Relaxed surfaces of Zr6Pd7Al16 (Fm-3m)

Miller indices refer to the conventional cell with roughly a = 12.4 Å. A slab's termination, or an adsorbate's site, needn't be the most stable one. Unless it was free, the lattice is the bulk crystal's, which may come from another functional.

A (111) slab (32 Al, 14 Pd and 12 Zr atoms), relaxed in r2SCAN with the first 22 atoms held:
58
Lattice="8.7459 0 0 -4.3729 7.5741 0 0 0 27.9091" pbc="T T F"
Pd 0 2.525 11.93
Pd -2.186 6.312 11.93
Pd 2.186 6.312 11.93
Al 0 5.049 12.922
Al 1.46 0.843 13.119
Al 7.286 0.843 13.119
Al 4.373 5.889 13.119
Zr 4.373 0.632 13.268
Zr 2.734 3.471 13.268
Zr 6.012 3.471 13.268
Al 0 2.619 14.641
Al -2.105 6.265 14.641
Al 2.105 6.265 14.641
Al 0 0 15.503
Pd 2.186 1.262 15.5
Pd 6.559 1.262 15.5
Al 4.373 2.525 15.498
Pd 0 5.049 15.5
Pd 4.373 5.049 15.5
Al -2.105 3.834 16.359
Al 2.105 3.834 16.359
Al 0 7.48 16.359
Al 2.092 1.208 7.704
Al 6.654 1.208 7.704
Al 4.373 5.159 7.704
Al 4.373 2.525 8.203
Al 0 5.049 8.183
Pd 4.373 0.025 8.387
Pd 2.208 3.775 8.387
Pd 6.538 3.775 8.387
Pd 0 0 8.496
Al 0 2.458 9.137
Al -2.244 6.345 9.137
Al 2.244 6.345 9.137
Zr 2.713 1.567 10.614
Zr 6.033 1.567 10.614
Zr 4.373 4.441 10.614
Al -1.447 4.214 10.72
Al 1.447 4.214 10.72
Al 0 6.721 10.72
Al 0 0 10.953
Zr 0 1.905 17.739
Zr -2.724 6.622 17.739
Zr 2.724 6.622 17.739
Al 2.911 1.681 17.896
Al 5.835 1.681 17.896
Al 4.373 4.213 17.896
Al 0 5.049 18.132
Pd -2.146 3.81 19.055
Pd 2.146 3.81 19.055
Pd 0 7.528 19.055
Al 4.373 2.525 20.004
Zr 1.566 0.904 20.291
Zr 7.179 0.904 20.291
Zr 4.373 5.765 20.291
Al 0 3.383 20.398
Al -1.443 5.883 20.398
Al 1.443 5.883 20.398

A (110) slab (48 Al, 21 Pd and 18 Zr atoms), relaxed in r2SCAN with the first 29 atoms held:
87
Lattice="8.7459 0 0 0 12.3685 0 0 0 26.6592" pbc="T T F"
Pd 0 0 11.873
Al 1.46 2.06 11.873
Al 7.286 2.06 11.873
Zr 4.373 2.318 11.873
Al 2.268 4.696 11.873
Al 6.478 4.696 11.873
Pd 0 6.184 11.873
Pd 4.373 6.184 11.873
Al 2.268 7.673 11.873
Al 6.478 7.673 11.873
Zr 4.373 10.05 11.873
Al 1.46 10.309 11.873
Al 7.286 10.309 11.873
Al 0 4.124 13.333
Al 0 8.244 13.333
Zr 2.734 0 13.512
Zr 6.012 0 13.512
Al 4.373 4.696 13.978
Al 4.373 7.673 13.978
Al 0 1.488 14.141
Pd 2.186 3.092 14.059
Pd 6.559 3.092 14.059
Pd 2.186 9.276 14.059
Pd 6.559 9.276 14.059
Al 0 10.88 14.141
Zr 1.639 6.184 14.607
Zr 7.107 6.184 14.607
Al 4.373 2.06 14.786
Al 4.373 10.309 14.786
Al 2.941 4.058 7.352
Al 5.805 4.058 7.352
Al 2.941 8.311 7.352
Al 5.805 8.311 7.352
Al 2.055 1.489 7.545
Al 6.691 1.489 7.545
Al 2.055 10.88 7.545
Al 6.691 10.88 7.545
Pd 4.373 0 7.595
Zr 0 3.735 7.593
Zr 0 8.633 7.593
Pd 0 0 7.66
Pd 4.373 6.184 7.693
Al 4.373 2.076 8.911
Al 4.373 10.292 8.911
Zr 1.614 6.184 9.056
Zr 7.132 6.184 9.056
Al 0 1.494 9.62
Al 0 10.874 9.62
Pd 2.214 3.134 9.732
Pd 6.532 3.134 9.732
Pd 2.214 9.234 9.732
Pd 6.532 9.234 9.732
Al 4.373 4.671 9.77
Al 4.373 7.697 9.77
Zr 2.733 0 10.231
Zr 6.013 0 10.231
Al 0 4.14 10.403
Al 0 8.228 10.403
Pd 4.373 6.184 16.106
Pd 0 0 16.214
Pd 4.373 0 16.227
Al 2.097 1.491 16.233
Al 6.649 1.491 16.233
Zr 0 3.944 16.238
Zr 0 8.425 16.238
Al 2.097 10.878 16.233
Al 6.649 10.878 16.233
Al 2.931 4.13 16.275
Al 5.815 4.13 16.275
Al 2.931 8.239 16.275
Al 5.815 8.239 16.275
Al 4.373 2.057 17.903
Zr 1.66 6.184 17.881
Zr 7.086 6.184 17.881
Al 4.373 10.311 17.903
Pd 2.09 3.048 18.362
Pd 6.656 3.048 18.362
Pd 2.09 9.321 18.362
Pd 6.656 9.321 18.362
Al 0 1.484 18.478
Al 4.373 4.764 18.519
Al 4.373 7.605 18.519
Al 0 10.885 18.478
Zr 2.585 0 18.723
Zr 6.161 0 18.723
Al 0 4.223 19.151
Al 0 8.146 19.151

A (100) slab (32 Al, 14 Pd and 12 Zr atoms), relaxed in r2SCAN with the first 21 atoms held:
58
Lattice="8.7459 0 0 0 8.7459 0 0 0 26.7968" pbc="T T F"
Pd 0 0 11.624
Pd 4.373 0 11.624
Zr 2.734 2.734 11.624
Zr 6.012 2.734 11.624
Pd 0 4.373 11.624
Zr 2.734 6.012 11.624
Zr 6.012 6.012 11.624
Al 2.105 0 13.113
Al 6.641 0 13.113
Al 0 2.105 13.113
Al 0 6.641 13.113
Al 4.373 1.46 13.684
Al 1.46 4.373 13.684
Al 7.286 4.373 13.684
Al 4.373 7.286 13.684
Zr 4.373 4.373 13.942
Pd 2.186 2.186 14.716
Pd 6.559 2.186 14.716
Pd 2.186 6.559 14.716
Pd 6.559 6.559 14.716
Zr 0 0 15.49
Al 3.011 0 7.551
Al 5.734 0 7.551
Al 0 3.011 7.551
Al 0 5.734 7.551
Zr 0 0 8.154
Pd 2.037 2.037 8.719
Pd 6.709 2.037 8.719
Pd 2.037 6.709 8.719
Pd 6.709 6.709 8.719
Al 4.373 1.505 9.476
Al 1.505 4.373 9.476
Zr 4.373 4.373 9.512
Al 7.241 4.373 9.476
Al 4.373 7.241 9.476
Al 2.166 0 10.254
Al 6.58 0 10.254
Al 0 2.166 10.254
Al 0 6.58 10.254
Al 2.913 0 15.79
Al 5.832 0 15.79
Al 0 2.913 15.79
Al 0 5.832 15.79
Al 4.373 2.252 16.261
Al 2.252 4.373 16.261
Al 6.493 4.373 16.261
Al 4.373 6.493 16.261
Pd 4.373 4.373 17.52
Zr 1.706 1.706 17.767
Zr 7.04 1.706 17.767
Zr 1.706 7.04 17.767
Zr 7.04 7.04 17.767
Pd 4.373 0 17.877
Pd 0 4.373 17.877
Al 4.373 2.26 19.045
Al 2.26 4.373 19.045
Al 6.486 4.373 19.045
Al 4.373 6.486 19.045

A (331) slab (64 Al, 28 Pd and 24 Zr atoms), relaxed in r2SCAN with the first 47 atoms held:
116
Lattice="8.7459 0 0 4.3729 19.0612 0 0 0 27.6358" pbc="T T F"
Al 6.478 17.613 11.623
Al 11.014 17.613 11.623
Al 4.373 7.988 11.729
Al 4.373 2.34 12.23
Al 8.746 8.693 12.226
Al 7.286 15.047 12.228
Al 10.206 15.047 12.228
Zr 4.373 15.298 12.169
Al 4.373 5.091 12.412
Pd 2.186 3.511 12.701
Pd 6.559 3.511 12.701
Pd 8.746 13.042 12.701
Al 8.746 1.931 12.989
Al 8.746 4.683 13.171
Zr 4.373 10.786 13.232
Al 7.286 11.037 13.173
Al 10.206 11.037 13.173
Al 8.746 17.391 13.175
Al 4.373 18.095 13.672
Al 2.268 8.471 13.778
Al 6.478 8.471 13.778
Zr 2.734 0.627 13.943
Zr 6.012 0.627 13.943
Pd 4.373 7.023 14.119
Pd 8.746 7.023 14.119
Pd 6.559 16.553 14.119
Pd 10.932 16.553 14.119
Zr 6.012 13.418 14.296
Zr 11.48 13.418 14.296
Al 2.268 5.574 14.461
Al 6.478 5.574 14.461
Al 8.746 15.011 14.567
Zr 4.373 3.26 15.006
Al 1.46 3.008 15.065
Al 7.286 3.008 15.065
Al 8.746 9.362 15.067
Al 4.373 15.715 15.064
Al 8.746 12.114 15.25
Pd 8.746 1.003 15.538
Pd 6.559 10.534 15.538
Pd 10.932 10.534 15.538
Al 4.373 8.954 15.826
Al 8.746 5.352 16.013
Al 4.373 11.705 16.009
Al 5.833 18.059 16.011
Al 11.659 18.059 16.011
Zr 8.746 17.808 16.07
Al 8.746 3.427 7.493
Al 4.373 4.072 8.041
Zr 1.633 5.639 8.346
Zr 7.113 5.639 8.346
Pd 2.076 2.444 8.568
Pd 6.67 2.444 8.568
Al 8.746 0.913 8.789
Zr 6.952 18.5 8.864
Zr 10.54 18.5 8.864
Al 4.373 1.616 9.24
Al 2.942 8.1 9.279
Al 5.804 8.1 9.279
Zr 8.746 7.981 9.433
Al 4.373 14.281 9.432
Al 4.373 17.102 9.426
Pd 4.373 6.068 9.936
Pd 6.472 15.607 9.916
Pd 11.02 15.607 9.916
Al 8.746 16.691 10.124
Al 4.373 10.365 10.188
Al 8.746 13.924 10.169
Al 2.924 4.021 10.313
Al 5.822 4.021 10.313
Zr 8.746 3.891 10.395
Al 8.746 11.075 10.817
Al 2.086 1.446 10.965
Al 6.659 1.446 10.965
Zr 5.995 12.654 11.138
Zr 11.497 12.654 11.138
Pd 4.373 0.002 11.31
Pd 2.208 9.537 11.268
Pd 6.538 9.537 11.268
Pd 4.373 19.047 11.318
Zr 1.686 6.406 11.485
Zr 7.06 6.406 11.485
Al 4.373 6.044 16.5
Al 6.621 15.452 16.703
Al 10.871 15.452 16.703
Pd 2.227 4.565 16.884
Pd 6.519 4.565 16.884
Zr 7.136 7.683 16.858
Zr 10.355 7.683 16.858
Pd 4.373 14.049 16.914
Pd 8.746 14.052 16.887
Zr 2.739 1.414 17.094
Zr 6.007 1.414 17.094
Al 6.676 12.59 17.265
Al 10.816 12.59 17.265
Al 8.746 2.975 17.359
Zr 8.746 10.4 17.741
Al 4.373 3.715 17.954
Al 2.933 10.13 18.042
Al 5.812 10.13 18.042
Al 4.373 16.343 18.028
Al 8.746 0.03 18.154
Pd 4.373 7.996 18.186
Pd 6.586 17.582 18.338
Pd 10.906 17.582 18.338
Al 8.746 16.048 18.485
Zr 8.746 5.624 18.841
Al 2.943 6.014 18.984
Al 5.803 6.014 18.984
Al 8.746 18.666 18.997
Al 2.064 3.487 19.388
Al 6.682 3.487 19.388
Pd 8.746 2.055 19.6
Pd 4.373 1.961 19.701
Al 2.09 0.676 19.924
Al 6.656 0.676 19.924

A (211) slab (80 Al, 35 Pd and 30 Zr atoms), relaxed in r2SCAN with the first 50 atoms held:
145
Lattice="8.7459 0 0 0 21.4229 0 0 0 27.718" pbc="T T F"
Zr 1.639 16.514 11.603
Zr 7.107 16.514 11.603
Al 1.46 2.381 11.707
Al 7.286 2.381 11.707
Al 4.373 9.522 11.71
Zr 4.373 2.232 11.917
Al 0 4.563 12.549
Pd 0 7.141 12.549
Pd 4.373 7.141 12.549
Al 0 9.719 12.549
Al 0 14.284 12.549
Al 4.373 15.141 12.455
Pd 4.373 17.852 12.549
Al 0 21.42 12.549
Al 4.373 20.564 12.644
Zr 4.373 12.05 13.181
Al 4.373 4.76 13.389
Al 1.46 11.901 13.392
Al 7.286 11.901 13.392
Zr 1.639 19.191 13.496
Zr 7.107 19.191 13.496
Pd 2.186 3.57 13.812
Pd 6.559 3.57 13.812
Al 2.105 6.282 13.765
Al 6.641 6.282 13.765
Pd 2.186 14.282 13.812
Pd 6.559 14.282 13.812
Al 2.268 0.859 13.859
Al 6.478 0.859 13.859
Zr 2.734 9.373 14.128
Zr 6.012 9.373 14.128
Al 0 2.381 14.235
Al 2.913 16.663 14.231
Al 5.833 16.663 14.231
Zr 0 16.514 14.442
Al 0 8 14.98
Pd 0 0 15.074
Pd 4.373 0 15.074
Al 4.373 2.578 15.074
Al 4.373 7.143 15.074
Pd 0 10.711 15.074
Al 4.373 14.279 15.074
Al 4.373 18.845 15.074
Al 0 13.423 15.169
Zr 0 4.909 15.706
Al 2.913 4.76 15.917
Al 5.833 4.76 15.917
Al 0 19.042 15.913
Zr 2.734 12.05 16.021
Zr 6.012 12.05 16.021
Al 0 6.88 7.577
Pd 4.373 0.064 7.724
Al 1.454 4.682 8.217
Al 7.292 4.682 8.217
Al 4.373 19.064 8.35
Zr 4.373 4.693 8.435
Zr 1.612 12.112 8.67
Zr 7.134 12.112 8.67
Al 2.052 20.556 8.719
Al 6.694 20.556 8.719
Al 2.227 15.095 8.936
Al 6.519 15.095 8.936
Pd 2.233 17.78 8.871
Pd 6.513 17.78 8.871
Pd 2.032 7.109 8.973
Pd 6.713 7.109 8.973
Al 2.963 9.485 9.04
Al 5.782 9.485 9.04
Zr 2.737 2.17 9.12
Zr 6.009 2.17 9.12
Al 0 16.671 9.153
Zr 0 9.475 9.396
Al 0 0.807 9.843
Al 4.373 7.193 9.902
Pd 0 3.493 9.973
Al 4.373 11.671 9.983
Pd 0 14.276 10.002
Al 4.373 16.763 9.953
Pd 4.373 14.205 10.076
Al 4.373 21.388 10.093
Al 0 6.139 10.195
Zr 0 19.189 10.638
Al 0 11.915 10.949
Al 2.922 19.048 10.87
Al 5.824 19.048 10.87
Zr 2.716 4.936 10.98
Zr 6.03 4.936 10.98
Pd 2.188 10.68 11.29
Pd 6.558 10.68 11.29
Al 2.297 13.417 11.272
Al 6.448 13.417 11.272
Al 2.098 8.036 11.355
Al 6.647 8.036 11.355
Pd 2.2 21.416 11.365
Pd 6.546 21.416 11.365
Pd 2.163 7.159 16.294
Pd 6.583 7.159 16.294
Al 2.296 20.556 16.317
Al 6.45 20.556 16.317
Al 2.107 15.135 16.354
Al 6.639 15.135 16.354
Pd 2.191 17.885 16.369
Pd 6.555 17.885 16.369
Zr 1.665 2.241 16.669
Zr 7.081 2.241 16.669
Al 1.443 9.532 16.777
Al 7.303 9.532 16.777
Al 4.373 16.662 16.774
Zr 4.373 9.387 16.862
Pd 0 14.314 17.439
Al 4.373 0.909 17.471
Pd 4.373 3.499 17.509
Al 0 16.857 17.505
Al 0 0.012 17.586
Al 4.373 6.266 17.616
Al 0 7.191 17.735
Al 0 11.777 17.654
Pd 4.373 14.323 17.706
Zr 4.373 19.136 18.251
Zr 1.708 4.96 18.533
Zr 7.038 4.96 18.533
Al 4.373 11.952 18.466
Al 1.478 19.101 18.592
Al 7.267 19.101 18.592
Pd 2.237 0.083 18.811
Pd 6.509 0.083 18.811
Pd 2.201 10.772 18.82
Pd 6.544 10.772 18.82
Al 2.101 13.452 18.802
Al 6.645 13.452 18.802
Al 2.294 8.057 18.919
Al 6.451 8.057 18.919
Zr 2.598 16.403 19.029
Zr 6.147 16.403 19.029
Zr 0 2.295 19.32
Al 0 9.562 19.272
Al 2.933 2.483 19.437
Al 5.813 2.483 19.437
Pd 4.373 7.133 19.836
Al 4.373 9.687 19.825
Al 0 15.1 19.888
Pd 0 17.625 19.948
Al 4.373 4.657 19.953
Al 4.373 0.201 20.061
Al 0 20.766 20.158
